Relaxed point defects in CdGa2O4 (Fd-3m)

Each is one defect in a periodic cell, named by the atoms that it adds and removes. Nearby atoms may have rearranged, and its site needn't be the most stable one. Unless it was free, the lattice is the bulk crystal's, which may come from another functional.

One O vacancy (Cd12Ga24O47, charge +2), relaxed in r2SCAN:
83
Lattice="-8.6135 -4.3067 4.3067 -4.3067 4.3067 8.6135 -4.3067 8.6135 -4.3067" pbc="T T T"
Ga -4.317 6.424 -2.17
O -6.299 6.605 -2.021
O -4.442 6.6 -0.185
O -10.597 4.148 -0.131
O -6.294 8.443 -0.148
Ga -2.166 2.17 0.012
Ga -8.605 4.291 0.01
Ga -6.423 6.448 -0.034
O -4.139 1.989 0.185
O -6.623 4.471 0.167
O -8.46 6.305 0.184
Cd -11.97 5.278 0.952
Cd -7.528 1.077 1.081
Cd -7.554 9.668 1.074
O -4.138 0.155 2.017
O -10.952 1.966 1.969
O -2.288 2 2.015
O -8.46 4.49 2.013
O -6.511 6.309 1.986
Ga -6.41 4.292 2.148
Ga -8.386 6.442 2.132
Ga -2.158 0.007 2.165
Ga -4.285 2.146 2.178
O -8.895 8.345 2.226
O -8.786 -0.15 2.297
O -6.298 2.315 2.308
O -13.054 4.15 2.325
O -4.435 4.136 2.322
Cd -5.38 -1.062 3.241
Cd -9.721 3.215 3.201
Cd -5.313 7.549 3.269
O -8.893 6.548 4.03
O -10.697 8.344 4.026
O -10.625 -0.15 4.136
O -6.303 4.189 4.137
O -8.758 -1.955 4.165
O -4.478 2.312 4.176
Ga -8.632 0.033 4.289
Ga -6.475 2.207 4.276
Ga -12.911 4.29 4.316
Ga -4.293 4.309 4.318
Ga -8.654 8.585 4.268
O -6.678 8.719 4.418
O -8.498 10.569 4.425
O -6.622 0.171 4.483
O -8.467 2.018 4.455
O -10.91 4.491 4.461
O -12.74 6.306 4.465
Ga -10.791 6.442 4.535
Cd -11.842 1.076 5.394
Cd -7.556 5.403 5.366
Cd -11.848 9.668 5.368
O -8.503 8.719 6.244
O -8.441 0.174 6.301
O -6.634 2.111 6.288
O -12.754 4.47 6.298
O -4.131 4.482 6.322
Ga -6.492 0.235 6.431
Ga -8.647 2.206 6.446
O -10.936 6.309 6.411
Ga -6.479 8.586 6.442
Ga -10.775 4.292 6.514
Ga -12.957 6.448 6.498
O -10.615 2.316 6.624
O -8.786 4.189 6.619
O -14.944 6.605 6.624
O -6.306 6.603 6.616
O -13.071 8.444 6.629
Cd -9.681 -1.062 7.542
Cd -5.374 3.287 7.548
Cd -9.653 7.549 7.609
O -8.746 2.312 8.444
O -10.601 4.136 8.488
O -13.106 6.6 8.479
Ga -10.745 2.146 8.637
Ga -8.604 4.308 8.63
Ga -15.092 6.423 8.604
O -10.906 0.155 8.784
O -12.737 1.989 8.783
O -6.6 4.482 8.791
O -10.908 2 10.634
Ga -10.757 0.007 10.764
Ga -12.911 2.17 10.756

One Cd vacancy (Cd11Ga24O48, charge -2), relaxed in r2SCAN:
83
Lattice="-8.6135 -4.3067 4.3067 -4.3067 4.3067 8.6135 -4.3067 8.6135 -4.3067" pbc="T T T"
Ga -4.296 6.528 -2.169
Ga -6.396 8.62 -2.164
O -6.314 6.605 -1.993
O -10.618 4.157 -0.153
O -4.472 6.603 -0.145
O -6.314 8.452 -0.147
Ga -2.086 2.142 0.011
Ga -8.682 4.314 0.012
Ga -6.464 6.457 0.001
O -4.145 1.999 0.155
O -6.628 4.453 0.156
O -8.445 6.302 0.154
Cd -7.539 1.078 1.077
Cd -7.538 9.689 1.077
O -4.151 0.143 2.007
O -10.92 1.985 1.999
O -2.329 2.002 2.003
O -8.444 4.449 2.006
O -6.631 6.302 2.004
Ga -6.468 4.311 2.147
Ga -8.683 6.444 2.141
Ga -10.778 8.546 2.141
Ga -4.304 2.141 2.152
O -8.772 -0.147 2.299
O -6.3 2.307 2.309
O -13.071 4.159 2.301
O -4.465 4.152 2.311
O -10.62 6.607 2.299
O -8.763 8.464 2.31
Cd -9.711 3.239 3.208
Cd -5.392 7.541 3.229
Cd -5.401 -1.104 3.254
O -10.62 -0.148 4.147
O -4.464 2.31 4.15
O -8.762 -2.003 4.156
O -6.304 4.147 4.152
Ga -12.908 4.315 4.238
Ga -10.779 6.444 4.235
O -8.76 6.622 4.159
O -10.61 8.463 4.157
Ga -8.602 -0.064 4.317
Ga -6.465 2.15 4.316
Ga -4.297 4.308 4.31
Ga -8.615 8.618 4.305
O -6.61 0.173 4.454
O -8.463 1.995 4.457
O -10.913 4.45 4.475
O -12.766 6.303 4.476
O -6.614 8.787 4.457
O -8.465 10.6 4.456
Cd -11.842 1.078 5.38
Cd -7.539 5.385 5.381
Cd -11.842 9.69 5.382
O -8.465 0.174 6.309
O -6.607 1.995 6.312
O -12.764 4.452 6.29
O -4.157 4.456 6.285
O -10.915 6.301 6.289
O -8.462 8.786 6.304
Ga -8.603 2.151 6.455
Ga -10.773 4.311 6.452
Ga -12.918 6.457 6.456
Ga -15.083 8.62 6.523
Ga -6.464 8.617 6.455
O -10.61 2.307 6.62
O -8.768 4.148 6.616
O -14.912 6.605 6.605
O -6.314 6.622 6.605
O -13.066 8.452 6.605
Cd -9.665 -1.105 7.518
Cd -9.69 7.541 7.528
Cd -5.364 3.248 7.556
O -13.063 6.603 8.447
O -8.77 2.309 8.455
O -10.609 4.151 8.455
Ga -10.767 2.14 8.615
Ga -8.61 4.308 8.622
Ga -15.088 6.526 8.622
O -10.913 0.143 8.767
O -12.766 1.999 8.775
O -6.634 4.457 8.761
O -10.916 2.001 10.59
Ga -12.908 2.143 10.833

One Ga vacancy (Cd12Ga23O48, charge -3), relaxed in r2SCAN:
83
Lattice="-8.6135 -4.3067 4.3067 -4.3067 4.3067 8.6135 -4.3067 8.6135 -4.3067" pbc="T T T"
Ga -4.245 6.486 -2.13
Ga -6.469 8.619 -2.125
O -6.291 6.639 -1.991
O -10.509 4.204 -0.212
Ga -8.539 4.305 -0.073
O -4.503 6.669 -0.078
O -6.381 8.466 -0.122
Ga -2.146 2.148 -0.002
Ga -6.458 6.459 -0.002
O -4.155 1.996 0.15
O -6.536 4.453 0.118
O -8.415 6.25 0.075
Cd -11.903 5.212 1.013
Cd -7.591 1.078 1.074
Cd -7.581 9.689 1.205
O -8.401 4.406 1.895
O -4.164 0.154 2
O -2.316 2.006 2.006
O -6.626 6.281 1.988
O -8.906 8.301 1.983
O -10.818 2.114 2.097
Ga -6.447 4.301 2.121
Ga -8.671 6.431 2.127
Ga -10.771 8.537 2.146
Ga -10.76 0.076 2.159
Ga -4.304 2.154 2.152
O -10.711 6.498 2.205
O -6.294 2.3 2.298
O -4.446 4.153 2.304
O -8.719 -0.18 2.357
O -13.128 4.204 2.408
Cd -5.379 -1.079 3.285
Cd -9.626 3.4 3.29
Cd -5.511 7.537 3.275
O -8.918 6.224 3.999
O -10.934 8.302 4.011
O -8.768 -2.044 4.148
O -6.3 4.159 4.147
O -10.559 -0.181 4.2
O -4.455 2.311 4.155
Ga -10.789 6.431 4.245
Ga -8.612 -0.001 4.306
Ga -6.464 2.158 4.306
Ga -4.307 4.307 4.307
O -6.663 0.179 4.412
Ga -12.991 4.306 4.377
O -8.455 2.042 4.463
O -11.022 4.406 4.515
O -12.842 6.25 4.503
O -6.291 8.922 4.599
O -8.307 10.999 4.611
Cd -11.843 1.078 5.324
Cd -11.712 9.689 5.336
Cd -7.552 5.468 5.364
O -8.504 0.179 6.255
O -6.621 1.989 6.296
O -4.146 4.454 6.301
O -10.929 6.28 6.29
O -12.798 4.453 6.381
Ga -15.041 8.618 6.447
Ga -8.611 2.158 6.454
Ga -10.795 4.3 6.468
Ga -12.919 6.459 6.459
O -13.038 8.466 6.536
O -10.619 2.299 6.623
O -8.77 4.159 6.617
O -14.908 6.638 6.626
O -6.296 6.624 6.621
O -8.319 8.923 6.631
Cd -9.642 7.537 7.405
Cd -9.631 -1.079 7.537
Cd -5.363 3.146 7.552
O -12.995 6.668 8.414
O -8.762 2.31 8.462
O -10.613 4.152 8.47
Ga -10.765 2.152 8.612
Ga -8.611 4.307 8.611
Ga -15.048 6.487 8.671
O -10.917 0.153 8.753
O -12.768 1.996 8.763
O -6.617 4.454 8.77
O -10.911 2.006 10.601
Ga -12.919 2.148 10.771

One Ga vacancy (Cd12Ga23O48, charge -2, atomic moments summing to 0.9 μB), loosely relaxed in r2SCAN:
83
Lattice="-8.6135 -4.3067 4.3067 -4.3067 4.3067 8.6135 -4.3067 8.6135 -4.3067" pbc="T T T"
Ga -4.246 6.504 -2.13
Ga -6.471 8.62 -2.132
O -6.29 6.637 -1.992
O -10.519 4.204 -0.208
Ga -8.547 4.306 -0.066
O -4.495 6.657 -0.095
O -6.371 8.466 -0.12
Ga -2.15 2.149 -0.004
Ga -6.458 6.459 -0.002
O -4.156 1.999 0.145
O -6.544 4.452 0.116
O -8.421 6.261 0.091
Cd -11.904 5.239 1.012
Cd -7.567 1.082 1.074
Cd -7.576 9.69 1.195
O -8.405 4.407 1.906
O -4.16 0.155 1.997
O -2.318 2.004 2
O -6.627 6.283 1.989
O -8.899 8.311 2.026
O -10.826 2.104 2.09
Ga -6.446 4.299 2.129
Ga -8.67 6.415 2.126
Ga -10.79 8.535 2.126
Ga -10.74 0.077 2.178
Ga -4.305 2.153 2.152
O -10.703 6.508 2.213
O -8.722 -0.169 2.346
O -6.291 2.302 2.304
O -4.449 4.151 2.308
O -13.124 4.205 2.397
Cd -5.38 -1.084 3.261
Cd -9.625 3.374 3.292
Cd -5.502 7.536 3.27
O -8.907 6.254 4.01
O -10.89 8.311 4.018
O -8.772 -2.03 4.145
O -10.571 -0.17 4.195
O -4.454 2.306 4.16
O -6.302 4.156 4.151
Ga -10.79 6.415 4.246
Ga -8.612 -0.001 4.306
Ga -6.461 2.155 4.308
Ga -4.309 4.306 4.309
O -6.652 0.168 4.415
Ga -12.982 4.306 4.369
O -8.451 2.028 4.467
O -11.011 4.407 4.511
O -12.826 6.262 4.496
O -6.335 8.913 4.593
O -8.317 10.971 4.6
Cd -11.843 1.083 5.35
Cd -11.721 9.691 5.341
Cd -7.546 5.459 5.371
O -8.501 0.169 6.265
O -6.618 1.976 6.299
O -4.15 4.456 6.302
O -10.928 6.283 6.289
O -12.8 4.453 6.372
Ga -15.048 8.62 6.446
Ga -8.608 2.156 6.457
Ga -10.788 4.299 6.471
Ga -12.918 6.459 6.459
O -13.036 8.466 6.545
O -10.613 2.302 6.625
O -8.766 4.157 6.616
O -14.909 6.636 6.628
O -6.299 6.636 6.619
O -8.325 8.914 6.584
Cd -9.647 7.535 7.415
Cd -9.656 -1.083 7.537
Cd -5.37 3.155 7.547
O -13.011 6.657 8.422
O -8.758 2.306 8.463
O -10.61 4.15 8.467
Ga -10.765 2.152 8.612
Ga -8.609 4.306 8.609
Ga -15.046 6.503 8.671
O -10.921 0.155 8.756
O -12.773 1.999 8.762
O -6.616 4.456 8.767
O -10.917 2.004 10.599
Ga -12.921 2.15 10.768

One interstitial O atom (Cd12Ga24O49, charge -2), loosely relaxed in r2SCAN:
85
Lattice="-8.6135 -4.3067 4.3067 -4.3067 4.3067 8.6135 -4.3067 8.6135 -4.3067" pbc="T T T"
Ga -4.281 6.488 -2.195
O -6.287 6.594 -2.061
O -4.436 6.609 -0.186
O -6.277 8.44 -0.191
Ga -2.22 2.035 -0.146
O -10.568 4.198 -0.135
Ga -8.564 4.326 -0.012
Ga -6.44 6.466 -0.047
O -4.17 1.975 0.129
O -6.568 4.473 0.09
O -8.419 6.299 0.167
Cd -11.841 5.55 1.059
Cd -7.525 9.714 1.055
Cd -7.573 1.166 1.217
O -2.173 1.896 1.791
O -4.129 0.147 2.021
O -10.904 2.021 1.972
O -8.281 4.35 2.019
O -6.551 6.269 1.999
Ga -10.477 8.717 2.011
Ga -2.132 -0.037 2.076
Ga -4.158 2.158 2.142
Ga -6.322 4.292 2.069
O -4.428 4.262 2.209
Ga -8.507 6.359 2.218
O -8.774 -0.184 2.344
O -6.137 2.317 2.326
O -13.042 4.147 2.255
O -10.374 6.216 2.442
O -8.581 8.335 2.395
Cd -9.702 3.285 3.215
Cd -5.359 7.544 3.216
Cd -5.473 -0.917 3.425
O -3.564 2.621 3.873
O -8.961 -2.25 4.012
O -10.74 -0.228 4.007
O -10.592 8.416 4.002
O -6.115 4.066 4.224
O -8.392 1.914 4.305
Ga -6.542 2.227 4.291
Ga -12.919 4.312 4.271
Ga -4.126 4.359 4.262
Ga -10.721 6.418 4.282
O -8.688 6.6 4.28
Ga -8.562 8.577 4.315
Ga -8.808 -0.085 4.405
O -12.742 6.315 4.409
O -6.556 8.813 4.449
O -8.441 10.618 4.401
O -10.943 4.405 4.522
O -5.347 0.92 4.694
O -7.165 -0.767 5
Cd -11.809 9.665 5.258
Cd -11.684 1.125 5.354
Cd -7.511 5.215 5.367
O -9.285 0.367 6.199
O -4.09 4.417 6.263
O -12.82 4.539 6.296
O -10.933 6.348 6.273
O -8.468 8.809 6.253
Ga -12.929 6.505 6.432
Ga -6.449 8.604 6.398
O -6.876 1.929 6.459
Ga -10.831 4.369 6.507
O -6.365 6.613 6.47
Ga -8.792 2.131 6.562
O -8.845 4.132 6.616
O -14.89 6.664 6.613
O -13.014 8.494 6.611
O -10.796 2.474 6.734
Cd -5.392 3.193 7.421
Cd -9.639 7.539 7.491
Cd -9.874 -1.152 7.602
O -8.842 2.364 8.539
O -10.647 4.274 8.533
O -13.039 6.642 8.46
Ga -15.056 6.508 8.592
Ga -10.789 2.286 8.731
Ga -8.657 4.302 8.655
O -6.7 4.339 8.658
O -12.772 2.021 8.798
O -10.739 0.371 8.879
O -10.955 2.115 10.731
Ga -10.719 0.089 10.806
Ga -12.945 2.138 10.764

One interstitial O atom (Cd12Ga24O49, charge -1, atomic moments summing to 0.9 μB), loosely relaxed in r2SCAN:
85
Lattice="-8.6135 -4.3067 4.3067 -4.3067 4.3067 8.6135 -4.3067 8.6135 -4.3067" pbc="T T T"
Ga -4.302 6.498 -2.17
O -6.302 6.628 -2.019
O -4.472 6.643 -0.18
O -6.306 8.474 -0.178
Ga -2.194 2.102 -0.082
O -10.603 4.173 -0.146
Ga -8.606 4.319 0.009
Ga -6.473 6.487 -0.014
O -4.155 2.001 0.113
O -6.609 4.482 0.128
O -8.449 6.296 0.185
Cd -11.817 5.511 1.046
Cd -7.521 1.102 1.13
Cd -7.593 9.679 1.088
O -4.11 0.173 1.938
O -2.242 1.978 1.88
O -10.912 2.023 2.003
O -8.402 4.429 2.027
O -6.602 6.304 2.003
Ga -2.129 0.008 2.1
Ga -4.228 2.178 2.136
Ga -6.406 4.323 2.111
Ga -10.743 8.55 2.128
O -4.459 4.243 2.221
Ga -8.592 6.433 2.205
O -8.768 -0.159 2.324
O -6.227 2.349 2.305
O -13.052 4.181 2.278
O -10.543 6.486 2.44
O -8.723 8.403 2.402
Cd -5.337 -1.06 3.199
Cd -5.401 7.558 3.233
Cd -9.663 3.217 3.261
O -3.938 2.549 3.986
O -8.91 -2.143 4.073
O -10.639 -0.168 4.124
O -6.21 4.133 4.161
Ga -4.195 4.383 4.243
O -8.737 6.596 4.235
O -10.608 8.441 4.16
Ga -6.48 2.243 4.303
Ga -12.931 4.327 4.29
Ga -10.749 6.439 4.345
Ga -8.607 8.603 4.333
Ga -8.691 -0.106 4.36
O -5.374 0.79 4.431
O -8.388 1.897 4.42
O -10.925 4.424 4.49
O -12.762 6.305 4.475
O -6.599 8.804 4.471
O -8.453 10.624 4.458
O -6.93 -0.686 4.681
Cd -11.809 1.138 5.332
Cd -7.508 5.318 5.384
Cd -11.842 9.685 5.363
O -6.671 1.957 6.326
O -12.776 4.467 6.306
O -4.128 4.469 6.26
O -10.929 6.297 6.321
O -8.454 8.804 6.307
O -8.562 0.174 6.373
Ga -8.628 2.111 6.497
Ga -10.78 4.302 6.468
Ga -12.932 6.462 6.465
O -6.335 6.648 6.538
O -10.615 2.327 6.628
O -8.78 4.122 6.594
O -14.919 6.629 6.62
O -13.06 8.463 6.628
Cd -5.354 3.209 7.474
Cd -9.687 7.557 7.514
Cd -9.78 -1.134 7.573
O -8.768 2.34 8.483
O -10.614 4.186 8.462
O -13.065 6.622 8.473
Ga -10.739 2.205 8.645
Ga -8.607 4.308 8.597
Ga -15.074 6.489 8.611
O -6.633 4.413 8.688
O -10.812 0.269 8.791
O -12.746 2.036 8.755
O -10.937 2.033 10.625
Ga -10.752 0.028 10.77
Ga -12.928 2.154 10.755
Ga -15.064 4.327 10.751

One interstitial Cd atom (Cd13Ga24O48, charge +2), loosely relaxed in r2SCAN:
85
Lattice="-8.6135 -4.3067 4.3067 -4.3067 4.3067 8.6135 -4.3067 8.6135 -4.3067" pbc="T T T"
Ga -4.299 6.497 -2.172
Ga -2.186 4.329 -2.147
O -6.354 6.648 -2.002
O -4.461 6.659 -0.171
O -6.349 8.493 -0.15
O -10.56 4.198 -0.125
Ga -2.203 2.174 0.009
Ga -8.567 4.282 0.041
Ga -6.396 6.458 0.034
O -8.421 6.348 0.138
O -4.202 1.996 0.19
O -6.585 4.485 0.176
Cd -11.849 5.433 1.044
Cd -7.524 1.047 1.139
Cd -7.291 9.88 1.227
O -4.167 0.144 2.036
O -10.931 2.026 2.004
O -2.355 2.018 2.014
O -8.437 4.484 2.004
O -6.597 6.319 2.005
Ga -2.115 0.057 2.129
Ga -4.332 2.211 2.155
Ga -6.45 4.322 2.179
Ga -8.582 6.448 2.188
O -8.722 8.486 2.194
Cd -4.704 -1.982 2.327
O -8.834 -0.139 2.323
O -13.083 4.186 2.306
O -10.573 6.61 2.283
O -6.314 2.325 2.352
O -4.466 4.162 2.367
Cd -9.689 3.25 3.22
Cd -5.366 7.569 3.229
O -10.494 8.395 4.048
O -8.71 6.635 4.13
O -8.845 -1.989 4.171
O -10.679 -0.142 4.16
Cd -4.706 -0.14 4.157
O -4.482 2.232 4.204
O -6.322 4.143 4.187
Ga -8.693 0.001 4.313
Ga -6.577 2.201 4.338
Ga -12.906 4.346 4.303
Ga -10.718 6.425 4.279
Ga -8.54 8.633 4.27
Ga -4.349 4.309 4.356
O -6.593 8.82 4.447
O -8.437 10.639 4.438
O -6.733 0.167 4.469
O -8.534 2.003 4.495
O -10.915 4.469 4.467
O -12.735 6.347 4.471
Cd -11.592 9.582 5.217
Cd -11.882 1.097 5.398
Cd -7.562 5.377 5.414
O -8.516 0.151 6.337
O -6.676 1.983 6.339
O -12.765 4.506 6.297
O -4.199 4.456 6.341
O -10.874 6.328 6.284
O -8.481 8.812 6.273
Ga -6.542 -0.019 6.451
Ga -8.668 2.135 6.484
Ga -10.778 4.314 6.466
Ga -12.828 6.514 6.478
O -8.789 4.123 6.635
O -6.367 6.639 6.633
O -13.008 8.593 6.619
O -10.644 2.305 6.65
O -14.783 6.74 6.705
Cd -9.664 7.568 7.536
Cd -9.737 -1.076 7.576
Cd -5.439 3.225 7.555
O -10.632 4.144 8.463
O -12.999 6.644 8.474
Ga -10.883 2.152 8.596
O -8.797 2.288 8.561
Ga -8.647 4.339 8.585
Ga -15.02 6.508 8.67
O -10.972 0.147 8.815
O -12.838 1.992 8.796
O -6.666 4.476 8.777
O -11.035 2.019 10.626
Ga -10.838 0.033 10.814
Ga -12.996 2.176 10.797

One interstitial Ga atom (Cd12Ga25O48, charge +3), loosely relaxed in r2SCAN:
85
Lattice="-8.6135 -4.3067 4.3067 -4.3067 4.3067 8.6135 -4.3067 8.6135 -4.3067" pbc="T T T"
Ga -2.185 4.319 -2.115
Ga -4.291 6.516 -2.135
Ga -6.427 8.669 -2.107
O -6.347 6.664 -1.972
O -10.557 4.21 -0.122
O -4.444 6.667 -0.145
O -6.281 8.522 -0.109
Ga -2.218 2.147 0.031
Ga -8.587 4.256 0.026
Ga -6.397 6.515 0.042
O -8.459 6.634 0.116
O -4.243 1.912 0.232
O -6.643 4.55 0.153
Cd -7.52 1.014 1.13
Cd -11.836 5.435 1.067
Cd -7.226 9.932 1.175
O -8.787 8.522 1.924
O -10.922 2.019 2.018
O -2.373 2.006 2.022
O -8.47 4.541 1.959
O -6.613 6.336 2.001
Ga -4.361 2.171 2.184
Ga -6.47 4.337 2.165
Ga -8.596 6.497 2.151
Cd -4.748 -1.944 2.313
O -8.832 -0.173 2.316
O -6.347 2.344 2.323
O -13.075 4.197 2.32
O -10.578 6.632 2.303
O -4.182 0.15 2.42
O -4.476 4.124 2.377
Cd -9.661 3.255 3.211
Cd -5.372 7.59 3.217
O -10.448 8.456 4.029
O -8.682 6.711 4.089
O -8.849 -2.027 4.165
O -10.68 -0.176 4.176
Ga -4.735 -0.092 4.249
O -4.541 2.079 4.211
O -6.324 4.129 4.174
Ga -8.682 -0.049 4.282
Ga -6.574 2.188 4.307
Ga -4.367 4.327 4.347
Ga -12.871 4.361 4.312
Ga -10.702 6.456 4.282
O -6.568 0.108 4.395
O -8.505 1.933 4.436
Ga -8.541 8.658 4.377
O -10.883 4.491 4.456
O -12.71 6.38 4.483
O -6.607 8.817 4.462
O -8.441 10.643 4.459
Cd -11.584 9.593 5.256
Cd -11.892 1.068 5.404
Cd -7.562 5.404 5.362
O -8.477 0.113 6.271
O -6.69 1.976 6.305
O -4.223 4.422 6.327
O -12.735 4.517 6.306
O -10.845 6.346 6.286
O -8.484 8.817 6.335
Ga -6.525 -0.009 6.435
Ga -8.668 2.105 6.432
Ga -10.77 4.311 6.443
Ga -12.809 6.52 6.485
O -10.628 2.284 6.632
O -8.78 4.1 6.561
O -13.012 8.615 6.635
O -6.388 6.61 6.654
O -14.769 6.746 6.729
Cd -9.715 -1.078 7.548
Cd -5.472 3.212 7.574
Cd -9.676 7.567 7.607
O -8.791 2.278 8.546
O -10.61 4.123 8.452
Ga -8.65 4.299 8.474
O -12.992 6.633 8.482
Ga -10.888 2.127 8.574
Ga -15.021 6.508 8.684
O -10.993 0.109 8.799
O -12.851 1.988 8.779
O -6.738 4.422 8.849
O -11.058 1.986 10.597
Ga -10.851 0.025 10.813
Ga -13.015 2.144 10.788

One interstitial Ga atom (Cd12Ga25O48, charge +1), loosely relaxed in r2SCAN:
85
Lattice="-8.6135 -4.3067 4.3067 -4.3067 4.3067 8.6135 -4.3067 8.6135 -4.3067" pbc="T T T"
Ga -4.286 6.461 -2.19
O -6.261 6.593 -2.038
O -6.222 8.389 -0.269
O -4.405 6.604 -0.194
O -10.548 4.199 -0.1
Ga -2.204 2.123 -0.034
Ga -8.56 4.326 0.028
Ga -6.4 6.432 -0.038
O -4.186 1.975 0.173
O -6.558 4.467 0.168
O -8.404 6.313 0.173
Cd -11.855 5.42 1.038
Cd -7.537 1.058 1.109
Cd -6.879 9.579 1.218
O -2.296 1.948 1.948
O -4.149 0.124 1.987
O -10.918 1.985 1.986
O -8.383 4.486 2.035
O -6.537 6.32 1.979
Ga -2.13 -0.036 2.084
Ga -6.382 4.354 2.138
Ga -8.545 6.472 2.143
Ga -4.271 2.108 2.172
O -8.816 -0.155 2.309
O -13.031 4.144 2.262
O -10.599 6.631 2.311
O -8.561 8.498 2.272
O -6.295 2.311 2.352
O -4.429 4.093 2.38
Cd -9.774 3.323 3.132
Cd -5.364 -1.124 3.222
Cd -5.332 7.537 3.259
O -8.83 -1.998 4.148
O -10.717 -0.186 4.113
O -8.751 6.662 4.112
O -10.611 8.471 4.133
Ga -6.872 2.333 4.164
O -4.18 2.258 4.215
O -6.293 4.142 4.181
Ga -12.849 4.292 4.249
Ga -8.785 -0.032 4.277
Ga -10.725 6.452 4.341
Ga -8.577 8.657 4.282
O -6.738 0.116 4.448
Ga -4.263 4.287 4.37
O -6.58 8.8 4.442
O -8.427 10.63 4.428
O -8.672 1.997 4.481
O -10.906 4.484 4.486
O -12.733 6.333 4.46
Ga -5.087 0.915 5.197
Cd -11.884 1.044 5.402
Cd -7.582 5.398 5.379
Cd -11.851 9.729 5.368
O -6.572 1.892 6.213
O -8.462 8.77 6.246
O -8.684 0.173 6.303
O -12.809 4.522 6.281
O -4.139 4.46 6.348
O -10.888 6.317 6.316
Ga -6.488 8.598 6.423
Ga -8.793 2.173 6.476
Ga -10.813 4.324 6.484
Ga -12.836 6.541 6.5
Ga -15.042 8.685 6.515
Ga -6.882 -0.163 6.627
O -10.728 2.34 6.643
O -8.805 4.136 6.599
O -6.332 6.603 6.595
O -14.828 6.746 6.712
O -13.022 8.519 6.656
Cd -5.407 3.212 7.524
Cd -9.64 7.556 7.535
Cd -9.833 -1.158 7.613
O -8.805 2.305 8.433
O -10.635 4.156 8.464
O -13.012 6.654 8.499
Ga -10.809 2.17 8.641
Ga -8.645 4.301 8.609
O -6.654 4.432 8.724
Ga -15.025 6.501 8.654
O -10.896 0.196 8.83
O -12.788 1.972 8.801
O -10.956 2.031 10.635
Ga -12.956 2.145 10.778

One interstitial Ga atom (Cd12Ga25O48, charge +2, atomic moments summing to 0.7 μB), loosely relaxed in r2SCAN:
85
Lattice="-8.6135 -4.3067 4.3067 -4.3067 4.3067 8.6135 -4.3067 8.6135 -4.3067" pbc="T T T"
Ga -4.321 6.461 -2.188
O -6.306 6.618 -2.044
O -4.453 6.62 -0.196
O -6.307 8.445 -0.243
O -10.57 4.177 -0.124
Ga -6.445 6.454 -0.066
Ga -2.198 2.159 -0.032
Ga -8.579 4.305 0.012
O -4.19 2.004 0.156
O -6.578 4.487 0.176
O -8.443 6.299 0.178
Cd -11.876 5.381 1.028
Cd -7.514 1.087 1.09
Cd -6.715 9.097 1.676
O -2.297 1.993 1.93
O -4.166 0.164 1.984
O -10.938 1.975 1.959
O -8.392 4.454 2.035
O -6.595 6.391 1.985
Ga -2.163 0.007 2.102
Ga -6.389 4.372 2.138
Ga -8.617 6.409 2.141
Ga -4.268 2.146 2.151
O -8.769 8.503 2.231
O -8.78 -0.136 2.309
O -13.075 4.147 2.264
O -10.624 6.581 2.31
O -6.289 2.322 2.372
O -4.442 4.136 2.368
Cd -9.801 3.295 3.138
Cd -5.34 -1.133 3.187
Cd -5.266 7.429 3.354
O -10.688 -0.157 4.109
O -8.774 6.664 4.101
O -10.64 8.459 4.12
O -8.793 -1.962 4.155
O -4.119 2.292 4.167
Ga -6.859 2.383 4.18
O -6.282 4.189 4.172
Ga -12.898 4.306 4.234
Ga -8.752 -0.008 4.275
Ga -10.761 6.434 4.333
Ga -8.643 8.642 4.323
Ga -4.235 4.283 4.367
O -6.625 8.78 4.37
O -8.463 10.607 4.428
O -6.534 0.172 4.498
O -8.64 1.991 4.474
O -10.939 4.459 4.486
O -12.746 6.314 4.459
Ga -4.948 1.104 5.223
Cd -11.889 1.067 5.372
Cd -7.583 5.429 5.393
Cd -11.867 9.71 5.368
O -6.473 1.979 6.156
O -8.579 0.183 6.282
O -4.133 4.45 6.346
O -12.859 4.489 6.291
O -10.917 6.294 6.311
O -8.468 8.763 6.265
Ga -6.478 8.609 6.419
Ga -8.787 2.165 6.472
Ga -10.818 4.308 6.476
Ga -12.876 6.531 6.475
Ga -15.053 8.644 6.486
Ga -6.755 -0.165 6.559
O -10.716 2.324 6.643
O -8.799 4.131 6.579
O -6.301 6.626 6.591
O -14.889 6.692 6.648
O -13.043 8.494 6.642
Cd -9.69 7.555 7.529
Cd -9.797 -1.151 7.594
Cd -5.404 3.264 7.572
O -8.771 2.32 8.42
O -10.626 4.15 8.458
O -13.043 6.633 8.476
Ga -8.639 4.326 8.596
Ga -15.056 6.507 8.625
Ga -10.762 2.158 8.651
O -6.661 4.475 8.73
O -10.867 0.194 8.81
O -12.727 1.945 8.844
O -10.931 2.008 10.641
Ga -12.918 2.143 10.801
